Relaxed structures from a DFT study of randomly placed interstitial O atoms in NiSi (Pnma); 3.1 per 100 lattice sites

They can include metastable forms, forms that only their symmetry keeps from distorting, and reference structures, such as a clean host or a free molecule. Many lattices were held, and may come from another functional. Learned potentials proposed many of the starting structures, and made any amorphous part.

A periodic cell (96 Ni, 6 O and 96 Si atoms), relaxed in PBEsol with the lattice free:
198
Lattice="0.0089 6.9354 -11.0032 -10.128 -6.9548 -5.503 -10.1386 6.9557 5.5197" pbc="T T T"
Ni -10.24 -0.946 -14.759
Si -11.773 0.873 -14.277
Si -8.515 2.626 -13.253
Si -13.581 2.651 -13.235
Ni -10.068 0.864 -12.747
Ni -15.117 4.344 -12.666
Ni -4.968 4.253 -12.694
Ni -10.075 4.292 -12.645
Ni -7.565 0.842 -12.102
Ni -12.598 0.853 -12.115
Ni -7.543 4.275 -11.983
Ni -12.627 4.309 -11.936
Si -11.013 -0.91 -11.587
Si -11.043 2.554 -11.466
Si -5.998 2.562 -11.46
Si -5.903 5.944 -11.499
Si -16.107 6.036 -11.486
Si -11.078 5.942 -11.401
Si -14.262 0.868 -10.553
Si -9.201 -2.679 -10.543
Si -9.228 0.832 -10.519
Si -4.179 4.251 -10.475
Si -14.312 4.331 -10.436
Si -9.248 4.274 -10.44
O -18 7.772 -10.225
O -2.765 7.794 -10.211
O -7.816 7.894 -10.232
Ni -12.711 -0.905 -10.077
Ni -7.644 -0.929 -10.074
Ni -7.665 2.536 -9.899
Ni -12.703 2.564 -9.892
Ni -2.567 5.734 -9.857
Ni -7.613 5.799 -9.903
Ni -12.763 6.088 -9.939
Ni -17.745 5.752 -9.813
Ni -10.187 -0.945 -9.386
Ni -10.18 -4.356 -9.287
Ni -15.205 2.56 -9.281
Ni -5.15 6.029 -9.268
Ni -15.292 6.115 -9.281
Ni -10.196 2.542 -9.24
Ni -5.144 2.541 -9.246
Ni -10.228 6.026 -9.226
Si -11.782 -2.63 -8.816
Si -11.735 0.755 -8.801
Si -6.692 0.757 -8.798
Si -11.766 4.339 -8.752
Si -16.855 7.823 -8.766
Si -6.696 7.841 -8.789
Si -16.75 4.213 -8.664
Si -1.609 4.183 -8.685
Si -6.673 4.255 -8.704
Si -11.79 7.836 -8.742
Si -13.595 -0.959 -7.887
Si -8.504 -1.034 -7.911
Si -3.442 2.575 -7.764
Si -8.522 6.141 -7.778
Si -13.627 6.186 -7.778
Si -13.567 9.536 -7.769
Si -8.509 9.653 -7.76
Si -13.545 2.583 -7.708
Si -8.491 2.56 -7.716
Si -18.659 5.995 -7.689
Si -3.441 6.024 -7.719
Ni -10.09 -2.618 -7.297
Ni -10.025 0.725 -7.257
Ni -4.988 7.844 -7.269
Ni -10.054 7.882 -7.288
Ni -4.998 0.777 -7.232
Ni -15.09 0.862 -7.193
Ni -15.07 4.309 -7.176
Ni -5.001 4.347 -7.206
Ni -10.04 4.376 -7.208
Ni -15.182 7.847 -7.208
Ni -10.095 11.282 -7.215
Ni -7.57 0.471 -6.666
Ni -12.644 -2.607 -6.597
Ni -7.515 -2.637 -6.595
Ni -12.62 0.51 -6.645
Ni -7.573 4.608 -6.573
Ni -12.616 4.662 -6.604
Ni -7.533 7.88 -6.625
Ni -17.626 4.277 -6.505
Ni -2.496 4.282 -6.516
Ni -12.616 7.846 -6.533
Ni -12.622 11.239 -6.527
Ni -7.548 11.311 -6.484
O -12.429 2.556 -6.275
Si -10.72 2.543 -6.151
O -7.416 2.508 -6.215
Si -5.71 2.562 -6.053
Si -11.056 -4.24 -6.024
Si -11.018 -0.957 -5.98
Si -5.921 -0.951 -5.991
Si -16.012 2.587 -5.971
Si -16.075 6.069 -6.027
Si -5.951 6.143 -6.047
Si -10.993 6.165 -6.018
Si -11.035 9.548 -5.996
Si -5.947 9.555 -6.002
Si -11.065 12.935 -5.996
Si -9.228 -2.612 -5.077
Si -9.196 7.858 -5.07
Si -14.336 -2.545 -5.04
Si -9.202 0.71 -4.985
Si -14.227 0.799 -4.959
Si -4.192 0.826 -4.975
Si -14.235 4.399 -4.951
Si -4.193 4.359 -4.993
Si -14.314 7.82 -5.007
Si -9.254 11.251 -4.981
Si -9.573 -6.086 -4.941
Si -9.253 4.457 -4.949
Ni -7.619 -0.949 -4.469
Ni -17.726 2.599 -4.474
Ni -2.642 2.597 -4.488
Ni -12.704 6.164 -4.473
Ni -7.635 6.176 -4.488
Ni -12.722 9.501 -4.457
Ni -7.626 9.534 -4.47
Ni -7.598 -4.061 -4.402
Ni -12.713 -3.991 -4.379
Ni -12.719 -0.927 -4.44
Ni -12.728 2.622 -4.235
Ni -7.783 2.652 -4.221
Ni -10.264 2.547 -4.026
Ni -10.241 -4.28 -3.782
Ni -10.171 -0.964 -3.769
Ni -5.092 -0.906 -3.761
Ni -15.184 2.593 -3.782
Ni -5.206 2.603 -3.814
Ni -15.237 6.083 -3.797
Ni -5.136 6.116 -3.845
Ni -10.166 6.202 -3.799
Ni -10.164 9.507 -3.781
Ni -15.236 -0.855 -3.737
Si -11.728 0.76 -3.252
Si -6.68 0.801 -3.307
Si -16.768 0.894 -3.271
Si -1.622 0.909 -3.279
Si -16.765 4.327 -3.288
Si -6.731 4.443 -3.274
Si -11.711 4.465 -3.293
Si -6.641 -2.57 -3.16
Si -11.768 7.83 -3.201
Si -6.662 7.842 -3.219
Si -11.762 -2.525 -3.105
Si -8.478 -0.989 -2.263
Si -18.628 2.63 -2.285
Si -3.49 2.633 -2.29
Si -13.536 6.093 -2.264
Si -8.469 6.184 -2.269
Si -13.567 -0.873 -2.191
Si -3.441 -0.895 -2.207
Si -13.533 2.607 -2.163
Si -8.482 9.537 -2.245
Si -8.228 2.606 -2.086
O -9.943 2.639 -1.972
Ni -5.041 4.398 -1.762
Ni -15.113 0.874 -1.681
Ni -4.985 0.877 -1.666
Ni -15.081 4.357 -1.745
Ni -10.078 7.853 -1.686
Ni -10.073 11.217 -1.695
Ni -10.072 0.517 -1.595
Ni -10.113 4.725 -1.628
Ni -7.436 0.704 -1.19
Ni -17.612 0.935 -1.193
Ni -2.429 0.911 -1.205
Ni -12.575 0.868 -1.009
Ni -12.575 4.381 -1.035
Ni -7.541 4.471 -1.031
Ni -12.647 7.839 -0.995
Ni -7.503 7.857 -1.003
Si -16.066 2.681 -0.52
Si -11.05 2.668 -0.539
Si -5.977 2.731 -0.509
Si -5.954 6.124 -0.464
Si -11.055 9.536 -0.452
Si -11.082 6.218 -0.392
Si -14.307 0.88 0.498
Si -14.265 4.349 0.503
Si -9.259 4.495 0.521
Si -9.205 7.849 0.522
Si -9.533 0.842 0.597
Si -4.478 0.894 0.562
Ni -12.729 2.62 1.024
Ni -7.641 3.015 1.114
Ni -12.746 6.111 1.088
Ni -7.643 6.146 1.069
Ni -15.266 2.596 1.698
Ni -10.222 2.707 1.661
Ni -5.181 2.689 1.721
Ni -10.202 6.157 1.792
Si -11.797 4.373 2.262
Si -6.678 4.495 2.365
Si -8.515 6.107 3.3
Ni -10.074 7.847 3.859

A periodic cell (96 Ni, 6 O and 96 Si atoms), relaxed in PBEsol with the lattice free:
198
Lattice="-0.0152 -0.0007 -11.1908 -10.2124 -10.2463 -0.0143 -10.1882 10.2209 -0.0133" pbc="T T T"
Si -9.571 -6.036 -10.933
Si -9.508 -9.491 -10.785
O -7.925 -5.863 -10.758
Si -14.389 -2.71 -10.827
Si -9.283 -2.428 -10.834
Si -9.312 0.943 -10.772
Si -4.2 4.192 -10.765
Si -14.405 4.486 -10.82
Si -4.178 -2.502 -10.713
Si -14.471 0.801 -10.665
Si -4.192 0.827 -10.73
Si -9.318 4.226 -10.726
Si -9.333 7.565 -10.737
O -17.995 0.847 -10.559
Ni -12.848 -4.353 -10.258
Ni -12.884 -0.825 -10.159
Ni -2.61 2.48 -10.169
Ni -12.909 2.56 -10.17
Ni -2.585 -0.855 -10.142
Ni -7.725 -0.798 -10.114
Ni -7.703 2.556 -10.148
Ni -7.71 5.883 -10.135
Ni -12.796 6.003 -10.139
Ni -17.903 -1.281 -10.018
Ni -10.232 -4.205 -9.909
Ni -7.715 -3.992 -9.915
Ni -15.378 2.918 -9.695
Ni -10.273 -7.821 -9.621
Ni -7.745 -7.467 -9.624
Ni -10.237 -0.648 -9.574
Ni -15.332 -4.375 -9.476
Ni -15.339 -1.277 -9.487
Ni -5.135 2.532 -9.458
Ni -10.314 2.573 -9.463
Ni -10.276 5.905 -9.453
Ni -10.239 9.286 -9.47
Ni -5.18 -4.143 -9.414
Ni -5.153 -0.822 -9.44
O -15.621 0.869 -9.244
Si -12.165 -6.022 -8.902
Si -12.243 -2.614 -8.947
O -10.58 -2.559 -8.884
Si -17.273 0.752 -8.875
Si -1.618 0.814 -8.875
Si -11.92 0.872 -8.91
Si -6.743 0.882 -8.863
Si -6.729 4.217 -8.867
Si -11.898 4.253 -8.903
Si -11.833 7.657 -8.88
O -10.494 -5.922 -8.848
Si -16.926 -2.796 -8.778
Si -6.76 -2.392 -8.763
Si -6.721 -5.778 -8.697
Si -13.686 -4.335 -7.862
Si -18.795 -1.015 -7.876
Si -13.681 -0.917 -7.874
Si -8.625 -0.752 -7.87
Si -3.454 -0.842 -7.924
Si -8.617 2.548 -7.943
Si -3.458 2.487 -7.893
Si -13.753 2.618 -7.934
Si -8.606 5.888 -7.903
Si -13.67 6.009 -7.913
Si -8.518 -4.192 -7.714
Si -8.657 -7.684 -7.617
Ni -10.14 -9.453 -7.369
Ni -10.225 0.874 -7.358
Ni -10.203 4.224 -7.354
Ni -15.24 -2.676 -7.293
Ni -5.047 -2.473 -7.322
Ni -5.053 0.86 -7.342
Ni -5.045 4.205 -7.333
Ni -15.219 4.328 -7.302
Ni -10.171 7.602 -7.334
Ni -15.213 0.716 -7.197
Ni -10.046 -5.872 -6.968
Ni -10.094 -2.603 -7.024
Ni -17.767 0.699 -6.651
Ni -2.48 0.82 -6.656
Ni -12.748 0.863 -6.695
Ni -7.622 4.203 -6.658
Ni -12.722 4.281 -6.666
Ni -12.691 7.687 -6.668
Ni -12.691 -6.034 -6.644
Ni -12.702 -2.605 -6.636
Ni -7.604 -2.408 -6.581
Ni -7.623 0.917 -6.641
Ni -7.612 7.548 -6.61
Ni -7.561 -5.926 -6.511
Si -16.2 2.519 -6.225
Si -11.09 -7.727 -6.114
Si -6.031 -4.163 -6.088
Si -16.215 -0.997 -6.073
Si -0.901 -0.88 -6.082
Si -11.152 -0.826 -6.079
Si -6.013 -0.779 -6.052
Si -11.189 2.549 -6.085
Si -6.008 2.544 -6.063
Si -11.13 5.936 -6.101
Si -6.011 5.877 -6.052
Si -11.151 -4.256 -5.946
Si -14.378 -6.032 -5.115
Si -14.388 -2.629 -5.093
Si -4.185 -2.502 -5.128
Si -19.469 0.747 -5.143
Si -14.395 0.784 -5.085
Si -4.164 0.845 -5.127
Si -9.331 0.891 -5.138
Si -9.317 4.216 -5.139
Si -14.379 4.323 -5.107
Si -9.303 7.596 -5.111
Si -9.29 -2.492 -4.966
Si -9.241 -5.943 -4.908
Ni -17.895 2.477 -4.67
Ni -7.707 -4.136 -4.551
Ni -17.91 -1.004 -4.58
Ni -12.825 -0.877 -4.553
Ni -2.578 2.499 -4.557
Ni -7.709 2.553 -4.55
Ni -12.795 6.009 -4.578
Ni -12.834 -4.301 -4.503
Ni -2.583 -0.862 -4.55
Ni -7.709 -0.762 -4.534
Ni -12.867 2.557 -4.519
Ni -7.707 5.884 -4.546
Ni -15.423 2.561 -4.124
Ni -10.267 -7.773 -3.917
Ni -15.351 -4.353 -3.862
Ni -5.153 -4.166 -3.902
Ni -15.355 -0.95 -3.864
Ni -5.141 -0.811 -3.857
Ni -5.132 2.528 -3.858
Ni -10.307 2.554 -3.863
Ni -10.252 5.919 -3.876
Ni -10.218 9.321 -3.869
Ni -10.276 -4.229 -3.765
Ni -10.276 -0.771 -3.846
Si -6.705 -5.907 -3.527
Si -16.884 0.738 -3.464
Si -11.859 -6.037 -3.356
Si -16.952 -2.667 -3.312
Si -11.851 -2.546 -3.315
Si -6.73 -2.476 -3.307
Si -11.891 0.818 -3.299
Si -1.616 0.805 -3.298
Si -6.734 0.883 -3.273
Si -6.737 4.215 -3.281
Si -11.855 4.31 -3.333
Si -11.804 7.666 -3.313
Si -8.574 -7.752 -2.495
Si -8.6 2.557 -2.351
Si -13.642 6.052 -2.382
Si -13.662 -4.333 -2.313
Si -8.528 -4.218 -2.331
Si -18.723 -0.934 -2.348
Si -13.676 -0.918 -2.33
Si -3.454 -0.852 -2.339
Si -8.583 -0.776 -2.333
Si -3.457 2.501 -2.333
Si -13.359 2.581 -2.267
Si -8.586 5.892 -2.337
O -15.047 2.522 -2.131
Ni -10.135 -6.039 -1.917
Ni -10.12 -9.468 -1.794
Ni -15.257 -2.695 -1.815
Ni -10.153 -2.49 -1.811
Ni -5.054 -2.477 -1.757
Ni -10.187 0.887 -1.768
Ni -10.183 4.236 -1.754
Ni -5.05 4.216 -1.762
Ni -10.142 7.623 -1.772
Ni -5.052 0.836 -1.747
Ni -15.33 4.71 -1.72
Ni -15.319 0.474 -1.569
Ni -7.547 -6.092 -1.47
Ni -17.707 0.903 -1.38
Ni -12.699 -6.055 -1.113
Ni -12.683 -2.578 -1.102
Ni -7.604 -2.476 -1.111
Ni -12.732 0.79 -1.055
Ni -2.486 0.801 -1.074
Ni -7.606 0.897 -1.066
Ni -7.619 4.21 -1.065
Ni -12.678 4.361 -1.085
Ni -7.639 7.568 -1.085
Ni -12.682 7.679 -1.082
Si -11.161 -4.285 -0.74
Si -16.146 2.639 -0.703
Si -11.144 -7.748 -0.619
Si -16.263 -1.148 -0.452
Si -11.143 -0.835 -0.519
Si -6.032 -0.819 -0.468
Si -6.004 2.535 -0.49
Si -11.173 2.557 -0.477
Si -6.033 5.899 -0.501
Si -11.101 5.961 -0.491
Si -11.098 9.299 -0.53
Si -6.095 -4.041 -0.406

A periodic cell (96 Ni, 6 O and 96 Si atoms), relaxed in PBEsol with the lattice free:
198
Lattice="5.0649 0.0196 -11.021 10.1343 6.9459 5.5027 5.0601 -13.8996 0.0175" pbc="T T T"
Si 5.982 -2.48 -10.526
Ni 7.452 -7.77 -9.979
Ni 7.548 -0.808 -9.979
Ni 7.469 -4.49 -9.783
Ni 10.112 -11.553 -9.402
Ni 10.12 -7.594 -9.389
Ni 10.051 -4.671 -9.417
Ni 5.006 -0.822 -9.28
O 9.823 -9.581 -8.951
O 9.944 -2.559 -9.007
Si 8.129 -9.547 -8.803
Si 8.236 -2.623 -8.81
Si 13.522 -9.558 -8.714
Si 8.451 -6.163 -8.669
Si 8.452 0.908 -8.747
Si 11.744 -11.332 -7.72
Si 6.625 -7.791 -7.722
Si 11.764 -7.771 -7.732
Si 6.675 -4.369 -7.656
Si 11.707 -4.441 -7.725
Si 6.702 -0.81 -7.743
Si 11.763 -0.739 -7.732
Ni 15.251 -9.536 -7.26
Ni 10.155 -6.145 -7.185
Ni 15.232 -6.089 -7.226
Ni 5.169 -2.57 -7.207
Ni 5.112 0.892 -7.212
Ni 10.174 0.931 -7.24
Ni 10.235 -9.532 -7.006
Ni 10.278 -2.627 -6.979
Ni 12.743 -2.59 -6.764
Ni 7.656 -9.565 -6.556
Ni 7.711 -2.581 -6.561
Ni 12.738 4.37 -6.616
Ni 12.702 -9.541 -6.537
Ni 7.595 -6.117 -6.468
Ni 12.717 -6.105 -6.518
Ni 7.657 0.889 -6.522
Ni 12.776 0.952 -6.53
Si 9.242 -0.791 -6.057
Si 9.218 -11.302 -5.981
Si 14.29 -7.825 -6.017
Si 9.219 -4.414 -6
Si 14.257 -4.398 -6.044
Si 4.195 -0.845 -6.008
Si 14.249 -0.795 -6.038
Si 9.23 2.654 -6.038
Si 14.358 2.669 -6.025
Si 14.285 6.122 -6.026
Si 9.193 -7.823 -5.947
Si 11.058 1.011 -5.07
Si 11.07 4.362 -5.063
Si 5.966 -9.577 -5.015
Si 11.003 -6.132 -4.994
Si 16.065 -6.109 -5.013
Si 6.004 -2.587 -4.985
Si 16.011 -2.604 -5.04
Si 16.024 0.824 -4.999
Si 5.99 0.887 -4.998
Si 11.038 -9.534 -4.925
Si 5.933 -6.087 -4.902
Si 10.729 -2.577 -4.839
O 12.437 -2.574 -4.704
Ni 7.54 -11.282 -4.463
Ni 7.514 -7.856 -4.454
Ni 12.618 -7.82 -4.469
Ni 17.679 -7.822 -4.469
Ni 7.516 -4.366 -4.48
Ni 17.597 -4.389 -4.493
Ni 7.577 -0.862 -4.454
Ni 2.483 -0.831 -4.533
Ni 7.532 2.656 -4.528
Ni 12.676 2.698 -4.49
Ni 12.652 -4.666 -4.381
Ni 12.62 -0.497 -4.32
Ni 10.021 -0.639 -3.942
Ni 10.065 -11.286 -3.776
Ni 4.99 -7.882 -3.793
Ni 15.167 -7.839 -3.794
Ni 10.038 -4.422 -3.77
Ni 15.116 -4.348 -3.811
Ni 15.068 -0.909 -3.782
Ni 5.075 -0.839 -3.79
Ni 10.109 2.678 -3.829
Ni 15.186 2.69 -3.812
Ni 10.058 -7.829 -3.74
Ni 4.994 -4.306 -3.729
Si 13.596 -9.543 -3.311
Si 8.477 -6.117 -3.279
Si 8.487 -2.673 -3.259
Si 13.556 -2.667 -3.27
Si 3.485 -2.497 -3.251
Si 3.458 0.876 -3.304
Si 8.485 0.999 -3.298
Si 8.503 -9.565 -3.231
Si 13.614 -6.189 -3.177
Si 18.608 -6.085 -3.244
Si 13.649 1.055 -3.188
Si 13.615 4.389 -3.24
Si 1.597 -0.754 -2.376
Si 6.682 -7.899 -2.261
Si 6.711 -4.346 -2.263
Si 6.769 -0.83 -2.254
Si 6.706 2.622 -2.306
Si 11.793 2.697 -2.268
Si 6.694 -11.282 -2.247
Si 11.742 -7.792 -2.246
Si 16.833 -7.818 -2.244
Si 11.772 -4.452 -2.243
Si 16.813 -4.385 -2.248
Si 12.078 -0.773 -2.12
O 10.367 -0.937 -1.962
Ni 5.131 -6.166 -1.823
Ni 5.147 0.908 -1.787
Ni 5.079 -9.585 -1.667
Ni 10.207 -9.562 -1.684
Ni 10.142 -6.102 -1.702
Ni 15.286 -6.078 -1.707
Ni 15.256 -2.636 -1.716
Ni 5.178 -2.52 -1.661
Ni 10.215 1.148 -1.685
Ni 10.193 4.384 -1.722
Ni 10.125 -2.995 -1.628
Ni 15.244 0.892 -1.626
Ni 12.778 -9.544 -1.227
Ni 7.647 -6.129 -1.097
Ni 12.74 -2.679 -1.08
Ni 2.569 -2.22 -1.125
Ni 2.587 0.886 -1.09
Ni 7.73 0.919 -1.093
Ni 7.665 -9.578 -1.019
Ni 12.717 -6.117 -0.994
Ni 17.783 -6.086 -1.028
Ni 7.669 -2.602 -1.045
Ni 12.769 1.004 -0.952
Ni 12.734 4.389 -1.027
O 2.753 -4.293 -0.768
Si 4.458 -4.388 -0.609
Si 9.201 -0.877 -0.564
Si 9.2 -11.334 -0.51
Si 4.123 -7.824 -0.509
Si 9.207 -7.802 -0.498
Si 14.303 -7.762 -0.503
Si 14.297 -4.369 -0.489
Si 14.314 -0.898 -0.483
Si 4.205 -0.758 -0.505
Si 9.249 2.658 -0.474
Si 9.143 -4.468 -0.401
Si 14.316 2.692 -0.44
Si 5.999 -13.109 0.442
Si 6.024 -6.167 0.37
Si 6.029 0.98 0.379
Si 5.948 -9.584 0.514
Si 11.001 -6.07 0.519
Si 16.106 -6.057 0.51
Si 11.029 -2.712 0.491
Si 11.049 0.945 0.534
Si 11.043 4.38 0.488
Si 10.692 -9.561 0.566
Si 5.988 -2.548 0.553
O 12.385 -9.532 0.733
Ni 12.566 -0.922 0.952
Ni 7.549 -0.844 1.033
Ni 7.514 -11.268 1.063
Ni 7.529 -7.886 1.059
Ni 7.457 -4.361 1.063
Ni 12.615 -4.347 1.05
Ni 7.635 2.383 1.141
Ni 12.629 2.668 1.132
Ni 12.649 -7.534 1.168
Ni 10.063 -0.895 1.589
Ni 5.08 -0.516 1.624
Ni 15.106 -7.8 1.69
Ni 15.153 -4.329 1.73
Ni 4.965 2.556 1.724
Ni 10.09 2.688 1.725
Ni 10.019 -7.779 1.754
Ni 10.029 -4.379 1.773
Si 8.471 -2.606 2.174
Si 13.541 0.806 2.179
Si 8.517 4.387 2.238
Si 8.453 -6.096 2.28
Si 13.578 -5.976 2.334
Si 13.543 -2.62 2.259
Si 8.576 0.81 2.298
Si 11.68 -0.977 3.163
Si 11.731 -7.786 3.29
Si 11.719 -4.353 3.287
Si 6.684 2.582 3.254
Si 11.766 2.668 3.286
Ni 15.248 -6.066 3.781
Ni 10.125 -2.622 3.785
Ni 10.235 0.912 3.789
Ni 10.216 4.382 3.796
Ni 12.646 0.583 4.337
Ni 12.696 -6.084 4.507
Ni 12.663 -2.622 4.491
Si 14.238 -4.378 5.002
